Relaxed point defects in Cs3Zn3PAs2 (Cmcm)

Each is one defect in a periodic cell, named by the atoms that it adds and removes. Nearby atoms may have rearranged, and its site needn't be the most stable one. Unless it was free, the lattice is the bulk crystal's, which may come from another functional.

As in place of one Cs atom (As13Cs17P6Zn18, charge -2), loosely relaxed in r2SCAN:
54
Lattice="0 0 11.7788 6.2957 -10.8949 0 6.2957 10.8949 0" pbc="T T T"
As 5.578 -0.813 1.228
Zn 4.188 -2.279 2.83
Zn 6.133 1.117 2.791
Zn 8.308 4.86 2.822
P 6.27 6.051 2.816
P 6.242 -8.454 2.901
Zn 6.249 -6.106 2.875
As 4.166 -4.814 2.857
As 8.362 -4.838 2.868
As 10.453 -1.209 2.851
Zn 10.502 1.25 2.874
As 8.333 2.398 2.888
Zn 4.226 4.884 2.934
Zn 6.254 8.401 2.934
Zn 8.289 -2.386 2.979
Zn 1.991 1.243 2.984
As 4.095 2.478 3.129
As 1.985 -1.193 3.191
P 6.281 -1.23 3.499
Cs 2.119 -3.669 5.801
Cs 6.313 3.618 5.811
Cs 10.461 3.661 5.819
Cs 4.229 7.256 5.846
Cs 8.321 -7.207 5.884
Cs 6.274 -3.731 5.864
Cs 8.431 0.048 5.876
Cs 4.116 0.074 5.905
Cs 12.504 0.052 5.873
P 6.305 1.229 8.65
As 4.196 -2.416 8.66
As 8.389 -2.408 8.75
Zn 6.298 -8.383 8.778
P 6.29 -6.044 8.786
Zn 4.246 -4.85 8.771
Zn 8.345 -4.862 8.806
Zn 2.061 -1.218 8.773
Zn 10.548 -1.223 8.792
Zn 6.264 -1.112 8.813
As 2.086 1.231 8.761
As 10.496 1.247 8.756
Zn 4.258 2.376 8.777
Zn 8.316 2.424 8.764
As 4.205 4.85 8.826
Zn 6.297 6.153 8.843
P 6.297 8.504 8.798
As 8.38 4.869 8.87
Cs 8.54 0.104 11.636
Cs 6.305 -3.813 11.658
Cs 10.47 3.644 11.712
Cs 10.492 -3.62 11.761
Cs 2.294 -3.319 11.777
Cs 0.169 0.021 11.763
Cs 6.128 3.304 11.778
Cs 2.163 3.49 11.771

As in place of one Cs atom (As13Cs17P6Zn18, charge -4), loosely relaxed in r2SCAN:
54
Lattice="0 0 11.7788 6.2957 -10.8949 0 6.2957 10.8949 0" pbc="T T T"
Cs 6.358 -3.634 0
Cs 8.459 -0.09 0.038
Cs 2.256 3.343 -0.001
Cs 4.283 7.239 0.017
As 4.902 -0.356 0.329
Zn 4.441 -1.966 2.499
Zn 6.053 0.781 2.499
Zn 6.26 -6.141 2.837
As 4.218 -4.796 2.777
As 8.328 2.331 2.831
Zn 8.396 4.803 2.761
P 6.339 6.013 2.832
P 6.285 -8.495 2.938
As 8.434 -4.912 2.858
As 10.549 -1.251 2.938
Zn 10.523 1.229 2.878
Zn 4.298 4.811 2.946
Zn 6.359 8.378 2.943
Zn 8.394 -2.459 3.018
Zn 2.057 1.228 3.02
As 2.101 -1.207 3.184
As 4.193 2.398 3.185
P 6.466 -1.326 3.556
Cs 2.192 -3.701 5.738
Cs 6.354 3.615 5.774
Cs 10.465 3.63 5.816
Cs 8.333 -7.169 5.868
Cs 6.26 -3.763 5.889
Cs 10.47 -3.614 5.896
Cs 4.312 -0.039 5.905
Cs 12.503 0.009 5.88
Cs 8.382 0.056 5.97
As 4.147 -2.422 8.574
As 2.052 1.255 8.603
P 6.249 1.315 8.587
Zn 2.035 -1.222 8.707
Zn 4.221 2.443 8.735
Zn 6.269 -8.377 8.808
Zn 4.223 -4.826 8.833
Zn 8.274 2.431 8.832
As 4.147 4.907 8.821
As 8.365 4.881 8.846
Zn 6.278 6.161 8.843
P 6.262 8.514 8.794
P 6.268 -6.03 8.873
Zn 8.295 -4.758 8.882
As 8.258 -2.322 8.917
Zn 10.47 -1.26 8.89
As 10.465 1.238 8.856
Zn 5.75 -0.803 9.644
Cs 2.341 -3.285 11.746
Cs 6.117 3.23 11.746
Cs 10.474 3.624 11.71
Cs 0.33 0.004 11.777

As in place of one Cs atom (As13Cs17P6Zn18, charge +1, atomic moments summing to 0.5 μB), loosely relaxed in r2SCAN:
54
Lattice="0 0 11.7788 6.2957 -10.8949 0 6.2957 10.8949 0" pbc="T T T"
Cs 8.619 0.002 0.008
Cs 6.291 3.665 0.036
Cs 4.325 -7.465 0.065
Cs 8.311 -7.194 0.11
As 1.967 -1.022 2.042
Zn 4.243 -2.327 2.709
Zn 6.197 8.496 2.742
Zn 1.954 1.404 2.795
As 8.373 -4.79 2.923
As 8.379 2.46 2.944
Zn 4.242 4.947 2.943
Zn 8.298 4.91 2.936
P 6.292 6.136 2.949
Zn 6.26 -6.029 3.013
As 4.128 -4.767 2.954
Zn 8.302 -2.349 2.97
P 6.255 -1.163 2.994
Zn 6.286 1.196 2.95
Zn 10.558 1.282 2.998
As 4.174 2.458 3.005
As 10.453 -1.155 3.076
P 6.241 -8.382 3.183
Cs 8.358 -7.211 5.894
Cs 10.45 -3.656 5.859
Cs 6.262 -3.622 5.893
Cs 0.067 0.013 5.935
Cs 4.126 0.004 5.93
Cs 8.339 0.006 5.887
Cs 6.267 3.657 5.879
Cs 10.439 3.669 5.907
Cs 8.373 7.27 5.921
P 6.231 8.38 8.6
As 10.445 1.18 8.71
P 6.275 -6.096 8.841
Zn 4.233 -4.919 8.836
As 4.169 -2.442 8.812
As 8.381 -2.441 8.849
Zn 10.553 -1.262 8.813
Zn 6.288 -1.189 8.825
P 6.27 1.175 8.758
Zn 8.3 2.369 8.787
As 8.366 4.806 8.838
Zn 6.247 6.033 8.76
Zn 8.29 -4.892 8.884
As 4.119 4.785 8.859
Zn 6.194 -8.452 8.975
Zn 4.275 2.358 9.021
Zn 1.937 -1.429 9.183
As 2.001 1.127 9.477
As 0.997 -0.288 11.482
Cs 8.392 7.014 11.714
Cs 4.333 7.453 11.706
Cs 6.3 -3.668 11.758
Cs 4.634 0.045 11.754

As in place of one Cs atom (As13Cs17P6Zn18, charge -1, atomic moments summing to 0.5 μB), loosely relaxed in r2SCAN:
54
Lattice="0 0 11.7788 6.2957 -10.8949 0 6.2957 10.8949 0" pbc="T T T"
As 5.277 -0.645 1.242
As 4.17 -4.845 2.846
Zn 8.299 4.864 2.827
P 6.268 6.045 2.825
P 6.256 -8.459 2.913
Zn 6.261 -6.117 2.872
As 8.371 -4.849 2.869
Zn 4.153 -2.375 2.875
Zn 8.373 -2.426 2.929
As 10.472 -1.207 2.871
Zn 6.208 1.193 2.859
Zn 10.527 1.246 2.883
As 8.372 2.407 2.889
Zn 4.238 4.872 2.925
Zn 6.264 8.38 2.916
Zn 1.992 1.237 2.973
As 4.11 2.46 3.124
As 1.994 -1.202 3.156
P 6.28 -1.229 3.304
Cs 6.315 3.648 5.846
Cs 10.469 3.655 5.841
Cs 8.394 7.214 5.843
Cs 8.328 -7.199 5.893
Cs 6.292 -3.705 5.88
Cs 4.155 0.038 5.882
Cs 8.418 0.026 5.885
Cs 12.511 0.037 5.889
Cs 4.248 7.249 5.885
P 6.302 1.23 8.644
As 4.196 -2.411 8.661
As 2.087 1.235 8.728
Zn 6.293 -8.381 8.79
P 6.288 -6.037 8.824
Zn 8.343 -4.86 8.827
Zn 4.247 -4.848 8.783
As 8.387 -2.404 8.769
Zn 2.062 -1.209 8.767
Zn 10.55 -1.224 8.817
Zn 6.258 -1.106 8.79
As 10.487 1.24 8.79
Zn 4.256 2.375 8.774
Zn 8.316 2.423 8.764
As 4.204 4.851 8.823
Zn 6.301 6.151 8.842
P 6.301 8.503 8.801
As 8.384 4.868 8.873
Cs 6.315 -3.683 11.664
Cs 2.267 -3.359 11.742
Cs 0.168 0.015 11.744
Cs 8.437 0.031 11.654
Cs 6.15 3.34 11.749
Cs 10.478 3.64 11.711
Cs 4.246 7.252 11.729
Cs 2.172 3.481 11.752

As in place of one Cs atom (As13Cs17P6Zn18, charge -3, atomic moments summing to 0.4 μB), loosely relaxed in r2SCAN:
54
Lattice="0 0 11.7788 6.2957 -10.8949 0 6.2957 10.8949 0" pbc="T T T"
Cs 0.266 0.003 -0.001
Cs 8.542 0.005 0.004
Cs 2.222 3.414 0.003
Cs 4.245 7.244 0.022
As 5.122 -0.495 0.446
Zn 4.326 -2.176 2.633
Zn 6.117 0.954 2.59
As 4.189 -4.788 2.823
Zn 8.352 4.835 2.799
P 6.312 6.031 2.845
P 6.275 -8.477 2.916
Zn 6.255 -6.12 2.877
As 8.413 -4.897 2.921
As 10.528 -1.227 2.939
Zn 10.517 1.245 2.887
As 8.321 2.365 2.865
Zn 4.276 4.833 2.939
Zn 6.328 8.389 2.949
Zn 8.396 -2.452 2.974
Zn 2.04 1.225 3.011
As 4.164 2.425 3.146
As 2.072 -1.211 3.178
P 6.413 -1.289 3.274
Cs 2.137 -3.68 5.793
Cs 6.321 3.62 5.81
Cs 10.458 3.649 5.819
Cs 8.333 -7.194 5.88
Cs 6.259 -3.647 5.876
Cs 10.491 -3.615 5.896
Cs 4.307 -0.04 5.881
Cs 8.316 0.011 5.933
Cs 12.513 0.023 5.88
As 4.156 -2.417 8.632
P 6.271 1.274 8.634
As 2.068 1.245 8.661
Zn 6.275 -8.377 8.785
P 6.268 -6.03 8.816
Zn 4.227 -4.831 8.812
Zn 2.038 -1.218 8.753
As 10.468 1.246 8.799
Zn 4.239 2.407 8.76
Zn 8.283 2.427 8.803
As 4.154 4.884 8.825
As 8.363 4.878 8.847
P 6.261 8.512 8.816
Zn 8.301 -4.789 8.865
As 8.289 -2.344 8.902
Zn 10.484 -1.238 8.863
Zn 6.27 6.156 8.853
Zn 6.028 -0.973 9.448
Cs 2.294 -3.334 11.739
Cs 6.132 3.289 11.743
Cs 10.472 3.641 11.714
Cs 6.345 -3.73 11.762

As in place of one Zn atom (As13Cs18P6Zn17, charge +1), loosely relaxed in r2SCAN:
54
Lattice="0 0 11.7788 6.2957 -10.8949 0 6.2957 10.8949 0" pbc="T T T"
P 6.289 -8.49 2.747
As 2.1 -1.255 2.84
As 4.239 2.419 2.763
Zn 6.329 -6.109 2.945
As 4.191 -4.862 2.931
Zn 4.325 -2.417 2.947
Zn 6.343 1.082 2.947
Zn 10.539 1.174 2.947
As 8.405 2.425 2.94
Zn 8.339 4.863 2.938
P 6.312 6.038 2.924
Zn 6.234 8.377 2.948
As 8.397 -4.848 2.965
Zn 8.336 -2.415 2.966
P 6.319 -1.231 2.996
As 10.477 -1.238 2.986
Zn 4.241 4.908 2.952
As 2.03 1.25 3.4
Cs 4.232 -7.269 5.914
Cs 6.303 -3.63 5.932
Cs 10.49 -3.631 5.934
Cs 4.209 -0.006 5.94
Cs 8.384 0.005 5.937
Cs 6.271 3.629 5.903
Cs 8.383 7.276 5.904
Cs 8.385 -7.222 5.965
Cs 12.564 -0.031 5.964
Zn 6.297 -8.385 8.837
P 6.295 -6.036 8.837
Zn 4.255 -4.856 8.826
Zn 8.332 -4.853 8.828
As 4.192 -2.406 8.833
As 8.388 -2.401 8.845
Zn 2.035 -1.222 8.832
Zn 10.55 -1.226 8.841
Zn 6.288 -1.118 8.834
As 2.096 1.227 8.839
P 6.295 1.228 8.833
As 10.498 1.225 8.848
Zn 4.255 2.404 8.838
Zn 8.339 2.4 8.82
As 4.194 4.856 8.832
As 8.39 4.856 8.76
Zn 6.287 6.143 8.815
P 6.294 8.489 8.835
Cs 6.296 -3.629 11.747
Cs 10.494 -3.624 11.742
Cs 8.38 -0.006 11.75
Cs 2.096 3.602 11.75
Cs 6.341 3.663 11.69
Cs 10.465 3.662 11.702
Cs 8.374 7.218 11.7
Cs 0.04 0 11.767
Cs 4.176 -0.006 11.758

Cs in place of one P atom (As12Cs19P5Zn18, charge +2), relaxed in r2SCAN:
54
Lattice="0 0 11.7788 6.2957 -10.8949 0 6.2957 10.8949 0" pbc="T T T"
Cs 8.414 -0.015 0.009
Cs 6.504 -8.644 2.398
As 8.376 2.41 2.675
As 10.433 -1.2 2.848
As 3.978 -4.812 2.891
As 8.436 -4.818 2.928
Zn 8.311 -2.354 2.936
Zn 6.368 1.096 2.885
As 4.323 2.461 2.934
Zn 8.173 4.777 2.935
Zn 6.199 -5.315 3.048
Zn 4.261 -2.389 2.967
As 2.017 -1.401 2.953
P 6.264 -1.23 3.018
Zn 4.245 4.885 2.998
P 6.233 6.042 2.954
Zn 6.091 8.347 2.987
Zn 2.931 0.672 3.06
Zn 10.209 1.139 3.715
Cs 10.463 -3.584 5.912
Cs 6.379 3.582 5.906
Cs 8.351 7.23 5.931
Cs 8.354 -7.304 5.984
Cs 4.133 -7.097 6.031
Cs 6.289 -3.565 6.028
Cs 0.058 -0.097 5.992
Cs 8.316 -0.037 6.024
Cs 4.28 -0.015 6.088
As 4.194 4.854 8.665
Zn 4.24 -4.856 8.848
Zn 8.326 -4.841 8.77
As 4.192 -2.412 8.848
Zn 2.041 -1.24 8.826
Zn 10.537 -1.233 8.814
Zn 4.277 2.401 8.806
Zn 8.334 2.404 8.85
Zn 6.278 6.136 8.787
P 6.286 8.473 8.792
Zn 6.279 -8.391 8.883
P 6.293 -6.032 8.87
As 8.396 -2.409 8.867
Zn 6.31 -1.121 8.875
As 2.096 1.228 8.91
P 6.306 1.228 8.871
As 10.488 1.223 8.877
As 8.365 4.864 8.87
Cs 2.297 3.801 11.521
Cs 10.386 3.72 11.643
Cs 6.245 10.635 11.568
Cs 6.283 -3.547 11.695
Cs 4.286 -0.025 11.659
Cs 6.241 3.68 11.695
Cs 4.191 7.219 11.704
Cs 8.322 7.255 11.73

Cs in place of one P atom (As12Cs19P5Zn18, charge +4), relaxed in r2SCAN:
54
Lattice="0 0 11.7788 6.2957 -10.8949 0 6.2957 10.8949 0" pbc="T T T"
Cs 6.324 -8.62 2.943
Zn 6.289 -5.209 2.946
As 4.057 -4.812 2.917
Zn 4.306 -2.395 2.945
Zn 8.283 -2.391 2.946
As 10.494 -1.35 2.931
P 6.294 -1.227 2.946
Zn 2.938 0.743 2.95
Zn 9.688 0.764 2.945
Zn 6.3 1.071 2.946
As 4.335 2.511 2.915
Zn 4.326 4.914 2.947
Zn 8.252 4.915 2.944
P 6.289 6.079 2.946
Zn 6.292 8.363 2.946
As 8.523 -4.812 2.966
As 2.095 -1.355 2.95
As 8.263 2.512 2.982
Cs 6.286 3.643 6
Cs 4.208 7.267 5.994
Cs 8.384 7.256 5.989
Cs 6.297 -3.568 6.073
Cs 4.277 -0.029 6.092
Cs 8.321 -0.035 6.084
Cs 2.185 3.686 6.089
Cs 10.411 3.698 6.078
Cs 6.298 10.763 6.113
Zn 6.289 -8.388 8.834
P 6.291 -6.039 8.836
Zn 4.252 -4.852 8.835
Zn 8.329 -4.849 8.837
As 4.194 -2.413 8.829
As 8.389 -2.412 8.842
Zn 2.053 -1.238 8.834
Zn 10.533 -1.238 8.834
Zn 6.291 -1.126 8.836
As 2.094 1.226 8.841
P 6.291 1.228 8.835
As 10.488 1.226 8.826
Zn 4.265 2.408 8.835
Zn 8.318 2.407 8.835
As 4.199 4.864 8.833
As 8.384 4.861 8.837
Zn 6.291 6.147 8.833
P 6.293 8.49 8.832
Cs 6.288 -3.568 11.598
Cs 4.267 -0.035 11.582
Cs 8.313 -0.026 11.584
Cs 2.179 3.699 11.584
Cs 10.403 3.683 11.587
Cs 6.287 10.761 11.552
Cs 6.301 3.642 11.672
Cs 4.203 7.255 11.68
Cs 8.375 7.265 11.673

Cs in place of one P atom (As12Cs19P5Zn18, charge -2), relaxed in r2SCAN:
54
Lattice="0 0 11.7788 6.2957 -10.8949 0 6.2957 10.8949 0" pbc="T T T"
Cs 6.264 -3.682 0.037
Cs 6.446 3.653 0.016
Cs 4.271 7.369 0.019
Cs 4.125 -0.015 0.078
Zn 10.123 0.971 2.169
Cs 6.474 -8.203 2.604
As 4.119 -4.91 2.675
As 8.412 -4.874 2.674
As 4.188 2.404 2.666
As 2.082 -1.292 2.796
Zn 4.232 -2.462 2.872
Zn 6.255 1.12 2.948
Zn 4.26 4.841 2.886
Zn 8.323 -2.448 2.962
P 6.27 -1.264 2.982
Zn 8.276 4.828 2.964
P 6.269 6.024 2.988
Zn 6.273 8.358 2.973
As 10.464 -1.286 3.148
As 8.34 2.398 3.182
Zn 6.262 -5.411 3.752
Zn 2.437 0.971 3.792
Cs 2.206 -3.635 5.799
Cs 8.405 0.013 5.822
Cs 6.147 3.659 5.84
Cs 12.524 -0.106 5.936
Cs 10.473 3.577 5.908
Cs 4.171 7.156 5.867
Cs 4.372 -0.062 6.039
Cs 2.197 3.746 5.963
Cs 6.363 -3.358 6.126
As 8.4 4.858 8.718
P 6.303 8.474 8.731
Zn 6.302 -8.399 8.835
Zn 4.266 -4.86 8.841
Zn 2.043 -1.23 8.838
Zn 10.555 -1.232 8.783
As 10.496 1.214 8.818
Zn 8.338 2.397 8.766
Zn 6.32 6.142 8.789
P 6.308 -6.04 8.851
Zn 8.355 -4.861 8.868
As 4.188 -2.408 8.936
As 8.416 -2.414 8.888
Zn 6.297 -1.122 8.9
As 2.106 1.224 8.867
P 6.302 1.234 8.851
Zn 4.271 2.405 8.855
As 4.234 4.871 8.927
Cs 2.214 3.704 11.619
Cs 10.38 3.686 11.643
Cs 8.174 -0.099 11.694
Cs 8.269 7.231 11.741
Cs 6.319 10.714 11.702

Cs in place of one P atom (As12Cs19P5Zn18, charge +3, atomic moments summing to 0.3 μB), relaxed in r2SCAN:
54
Lattice="0 0 11.7788 6.2957 -10.8949 0 6.2957 10.8949 0" pbc="T T T"
Cs 6.368 -8.8 2.684
As 4.146 -4.796 2.772
As 8.419 -4.795 2.781
Zn 4.317 -2.399 2.934
Zn 8.277 -2.393 2.939
As 2.116 -1.317 2.935
As 4.349 2.573 2.949
As 8.257 2.575 2.862
As 10.479 -1.306 2.97
P 6.294 -1.192 3.009
Zn 3.003 0.766 3.006
Zn 9.661 0.813 3.013
Zn 6.307 1.112 2.955
Zn 4.253 5.031 2.984
Zn 8.31 5.022 2.972
P 6.284 6.113 2.959
Zn 6.293 8.406 2.981
Zn 6.277 -5.6 3.391
Cs 2.138 -3.64 5.951
Cs 10.448 -3.64 5.955
Cs 2.181 3.655 6.02
Cs 6.313 3.667 5.968
Cs 10.391 3.66 6.012
Cs 6.295 -3.583 6.051
Cs 4.286 -0.029 6.11
Cs 8.295 -0.035 6.091
Cs 6.304 10.831 6.082
P 6.293 8.485 8.739
Zn 6.287 -8.384 8.841
Zn 4.255 -4.86 8.84
Zn 8.322 -4.855 8.838
As 4.198 -2.421 8.846
Zn 2.058 -1.241 8.81
Zn 10.527 -1.24 8.797
As 10.484 1.224 8.846
Zn 4.264 2.414 8.835
Zn 8.317 2.411 8.85
As 4.197 4.868 8.821
As 8.384 4.864 8.846
Zn 6.292 6.144 8.804
P 6.29 -6.041 8.854
As 8.386 -2.417 8.853
Zn 6.292 -1.136 8.858
As 2.093 1.224 8.879
P 6.29 1.227 8.855
Cs 6.266 10.655 11.486
Cs 4.277 -0.045 11.613
Cs 8.305 -0.039 11.626
Cs 2.205 3.719 11.594
Cs 10.404 3.704 11.606
Cs 6.29 -3.624 11.731
Cs 6.272 3.686 11.694
Cs 4.217 7.281 11.683
Cs 8.353 7.271 11.682

Cs in place of one P atom (As12Cs19P5Zn18, charge +1, atomic moments summing to 0.3 μB), loosely relaxed in r2SCAN:
54
Lattice="0 0 11.7788 6.2957 -10.8949 0 6.2957 10.8949 0" pbc="T T T"
Cs 8.413 0.005 0.019
Cs 6.399 -8.545 2.425
As 8.381 2.43 2.7
As 4.043 -4.798 2.784
As 8.419 -4.825 2.75
As 10.454 -1.19 2.793
As 4.303 2.479 2.85
Zn 4.279 -2.395 2.941
Zn 8.342 -2.365 2.894
As 2.037 -1.39 2.944
Zn 6.373 1.11 2.898
Zn 8.224 4.818 2.945
P 6.288 -1.225 3.016
Zn 4.227 4.921 3.015
P 6.25 6.031 2.995
Zn 6.094 8.333 2.976
Zn 2.855 0.733 3.098
Zn 6.232 -5.446 3.364
Zn 10.228 1.137 3.8
Cs 8.329 -7.343 5.942
Cs 10.422 -3.588 5.88
Cs 6.342 3.574 5.881
Cs 8.367 7.233 5.907
Cs 4.106 -7.075 6.015
Cs 0.083 -0.136 6.005
Cs 8.302 -0.042 6.041
Cs 6.277 -3.517 6.067
Cs 4.303 -0.045 6.093
As 4.186 4.845 8.638
Zn 8.321 -4.861 8.772
Zn 2.041 -1.25 8.831
Zn 10.534 -1.231 8.812
Zn 4.263 2.39 8.793
Zn 6.271 6.131 8.772
P 6.28 8.471 8.789
Zn 6.284 -8.389 8.868
P 6.287 -6.037 8.874
Zn 4.238 -4.86 8.863
As 4.195 -2.411 8.861
As 8.396 -2.42 8.857
Zn 6.318 -1.121 8.871
As 2.094 1.215 8.924
P 6.303 1.227 8.872
As 10.499 1.224 8.895
Zn 8.345 2.399 8.852
As 8.367 4.859 8.87
Cs 2.309 3.792 11.502
Cs 10.381 3.746 11.618
Cs 6.253 10.645 11.571
Cs 6.29 -3.587 11.747
Cs 4.28 -0.038 11.677
Cs 6.256 3.687 11.697
Cs 4.212 7.217 11.685
Cs 8.301 7.257 11.733

Cs in place of one P atom (As12Cs19P5Zn18, charge -1, atomic moments summing to 0.3 μB), loosely relaxed in r2SCAN:
54
Lattice="0 0 11.7788 6.2957 -10.8949 0 6.2957 10.8949 0" pbc="T T T"
Cs 6.251 -3.65 0.02
Cs 10.532 -3.556 0.005
Cs 4.141 -0.015 0.061
Zn 10.107 1.012 2.163
Cs 6.57 -8.369 2.623
As 4.192 2.392 2.642
As 8.456 -4.836 2.744
As 4.056 -4.84 2.796
As 2.063 -1.259 2.763
Zn 4.216 -2.392 2.898
Zn 4.278 4.799 2.911
Zn 6.263 8.37 2.949
Zn 8.33 -2.396 2.987
P 6.27 -1.249 2.985
Zn 6.267 1.126 2.951
Zn 8.229 4.806 2.999
P 6.252 6.033 2.959
As 10.476 -1.262 3.125
As 8.34 2.407 3.233
Zn 6.26 -5.366 3.442
Zn 2.533 0.937 3.821
Cs 2.122 -3.593 5.84
Cs 4.207 -7.276 5.923
Cs 8.415 0.002 5.851
Cs 6.133 3.637 5.89
Cs 4.193 7.174 5.881
Cs 6.252 10.807 5.929
Cs 2.181 3.732 5.955
Cs 6.322 -3.488 6.075
Cs 4.416 -0.104 6.082
As 8.39 4.853 8.712
Zn 6.297 -8.401 8.835
P 6.302 -6.042 8.85
Zn 4.254 -4.867 8.832
Zn 8.347 -4.859 8.844
As 8.405 -2.415 8.84
Zn 2.045 -1.234 8.845
Zn 10.55 -1.231 8.786
As 10.491 1.22 8.83
Zn 8.337 2.397 8.786
Zn 6.312 6.143 8.796
P 6.298 8.477 8.764
As 4.187 -2.422 8.929
Zn 6.295 -1.133 8.894
As 2.105 1.222 8.868
P 6.304 1.226 8.859
Zn 4.274 2.397 8.88
As 4.227 4.865 8.912
Cs 2.222 3.712 11.595
Cs 8.201 -0.112 11.681
Cs 10.377 3.743 11.668
Cs 8.289 7.196 11.749
Cs 6.293 10.735 11.69
Cs 6.458 3.624 11.775

Cs in place of one As atom (As11Cs19P6Zn18, charge +2), loosely relaxed in r2SCAN:
54
Lattice="0 0 11.7788 6.2957 -10.8949 0 6.2957 10.8949 0" pbc="T T T"
Zn 6.585 1.04 2.217
P 6.173 -8.451 2.822
Zn 6.298 -6.13 2.909
As 4.257 -4.85 2.932
Zn 4.475 -2.447 2.931
As 10.541 -1.229 2.895
Zn 1.168 0.67 2.876
Zn 8.471 4.792 2.948
Zn 4.348 5.641 2.888
Zn 6.318 8.423 2.944
As 8.38 -4.866 2.977
Zn 8.385 -2.39 2.983
As 2.207 -1.357 2.98
P 6.393 -1.21 3.034
Zn 10.467 1.214 2.994
P 6.501 6.092 2.981
As 8.386 2.415 3.21
Cs 3.931 2.277 3.366
Cs 4.263 -7.218 5.948
Cs 2.147 -3.64 5.93
Cs 8.356 -0.013 5.858
Cs 6.314 -3.676 5.954
Cs 10.514 -3.54 6
Cs 12.521 -0.03 6.024
Cs 6.369 3.714 6.013
Cs 8.185 -7.128 6.148
Cs 4.28 -0.191 6.082
As 8.387 -2.408 8.817
Zn 2.055 -1.247 8.827
Zn 10.539 -1.226 8.811
Zn 6.319 -1.117 8.843
As 2.095 1.223 8.78
P 6.296 1.231 8.796
As 10.478 1.229 8.784
Zn 4.262 2.405 8.825
Zn 8.332 2.402 8.813
As 4.2 4.866 8.807
As 8.405 4.858 8.8
Zn 6.315 6.148 8.825
P 6.304 8.49 8.826
Zn 6.264 -8.394 8.861
Zn 4.262 -4.872 8.872
Zn 8.333 -4.843 8.897
As 4.22 -2.431 8.856
P 6.296 -6.044 8.974
Cs 10.507 -3.569 11.635
Cs 8.474 -0.042 11.649
Cs 12.52 -0.028 11.581
Cs 2.114 -3.643 11.748
Cs 4.146 -0.108 11.675
Cs 2.101 3.606 11.663
Cs 6.372 3.768 11.678
Cs 6.341 -3.599 11.761
Cs 10.401 3.604 11.756

Cs in place of one As atom (As11Cs19P6Zn18, charge +4), relaxed in r2SCAN:
54
Lattice="0 0 11.7788 6.2957 -10.8949 0 6.2957 10.8949 0" pbc="T T T"
P 6.154 -8.411 2.943
Zn 6.217 -6.105 2.943
As 8.293 -4.858 2.939
As 4.196 -4.825 2.942
Zn 4.275 -2.434 2.944
Zn 8.4 -2.421 2.943
P 6.316 -1.351 2.938
As 2.136 -1.301 2.946
As 10.497 -1.228 2.942
Zn 7.127 0.675 2.945
Zn 1.215 0.777 2.944
Zn 10.514 1.176 2.945
Cs 4.198 2.299 2.944
Zn 8.394 4.921 2.943
Zn 4.256 5.748 2.945
P 6.417 6.107 2.949
Zn 6.276 8.434 2.944
As 8.462 2.505 2.958
Cs 4.2 -7.255 5.984
Cs 2.096 -3.627 5.982
Cs 6.3 -3.641 5.976
Cs 8.281 -7.214 6.085
Cs 10.506 -3.565 6.08
Cs 4.23 -0.112 6.112
Cs 8.457 -0.033 6.09
Cs 12.535 -0.046 6.087
Cs 6.379 3.697 6.084
Zn 6.275 -8.393 8.835
P 6.29 -6.041 8.836
Zn 4.257 -4.862 8.832
Zn 8.325 -4.85 8.834
As 4.205 -2.415 8.83
As 8.39 -2.414 8.834
Zn 2.036 -1.239 8.833
Zn 10.55 -1.229 8.83
Zn 6.313 -1.135 8.835
As 2.096 1.224 8.833
P 6.295 1.226 8.837
As 10.49 1.228 8.831
Zn 4.254 2.407 8.832
Zn 8.343 2.403 8.835
As 4.196 4.858 8.832
As 8.395 4.859 8.836
Zn 6.301 6.152 8.836
P 6.298 8.489 8.833
Cs 8.278 -7.216 11.579
Cs 10.498 -3.566 11.589
Cs 4.219 -0.117 11.555
Cs 8.449 -0.031 11.58
Cs 12.528 -0.044 11.578
Cs 6.377 3.702 11.587
Cs 4.195 -7.259 11.687
Cs 6.296 -3.64 11.688
Cs 8.389 7.27 11.686

Cs in place of one As atom (As11Cs19P6Zn18, charge -2), relaxed in r2SCAN:
54
Lattice="0 0 11.7788 6.2957 -10.8949 0 6.2957 10.8949 0" pbc="T T T"
Cs 6.322 -3.754 0.014
Cs 8.31 7.158 0.003
Cs 0.03 0.045 0.058
Cs 8.356 0.027 0.052
Zn 4.292 5.296 2.288
Cs 4.235 2.049 2.383
P 6.256 -8.412 2.671
As 2.142 -1.171 2.724
P 6.305 -1.214 2.707
As 8.379 2.477 2.686
Zn 10.529 1.299 2.82
Zn 6.298 -6.087 2.932
Zn 4.275 -2.386 2.873
Zn 8.316 -2.377 2.934
Zn 8.342 4.913 2.908
Zn 6.35 8.471 2.945
As 4.203 -4.823 2.991
As 10.501 -1.176 2.969
As 8.398 -4.82 3.125
P 6.342 6.132 3.106
Zn 6.727 0.927 3.744
Zn 1.609 1.112 3.696
Cs 2.135 -3.542 5.839
Cs 10.496 3.536 5.767
Cs 4.223 7.245 5.807
Cs 6.248 -3.553 5.863
Cs 4.159 -0.151 5.925
Cs 6.231 3.698 5.851
Cs 8.382 -7.155 5.95
Cs 8.571 -0.14 6.036
Cs 12.463 -0.104 6.057
P 6.287 -6.06 8.731
As 8.385 4.843 8.654
Zn 6.292 -8.409 8.84
Zn 4.247 -4.907 8.763
Zn 8.328 -4.871 8.776
As 4.191 -2.473 8.847
Zn 2.035 -1.257 8.84
Zn 6.295 -1.162 8.825
Zn 8.316 2.386 8.816
As 4.194 4.854 8.826
Zn 6.285 6.133 8.756
P 6.293 8.473 8.845
As 8.381 -2.433 8.858
Zn 10.547 -1.234 8.899
As 2.099 1.204 8.89
P 6.284 1.192 8.85
As 10.481 1.232 8.907
Zn 4.254 2.389 8.853
Cs 4.251 -0.277 11.566
Cs 6.424 3.691 11.63
Cs 8.287 -7.181 11.691
Cs 4.202 -7.119 11.716
Cs 10.489 -3.466 11.697
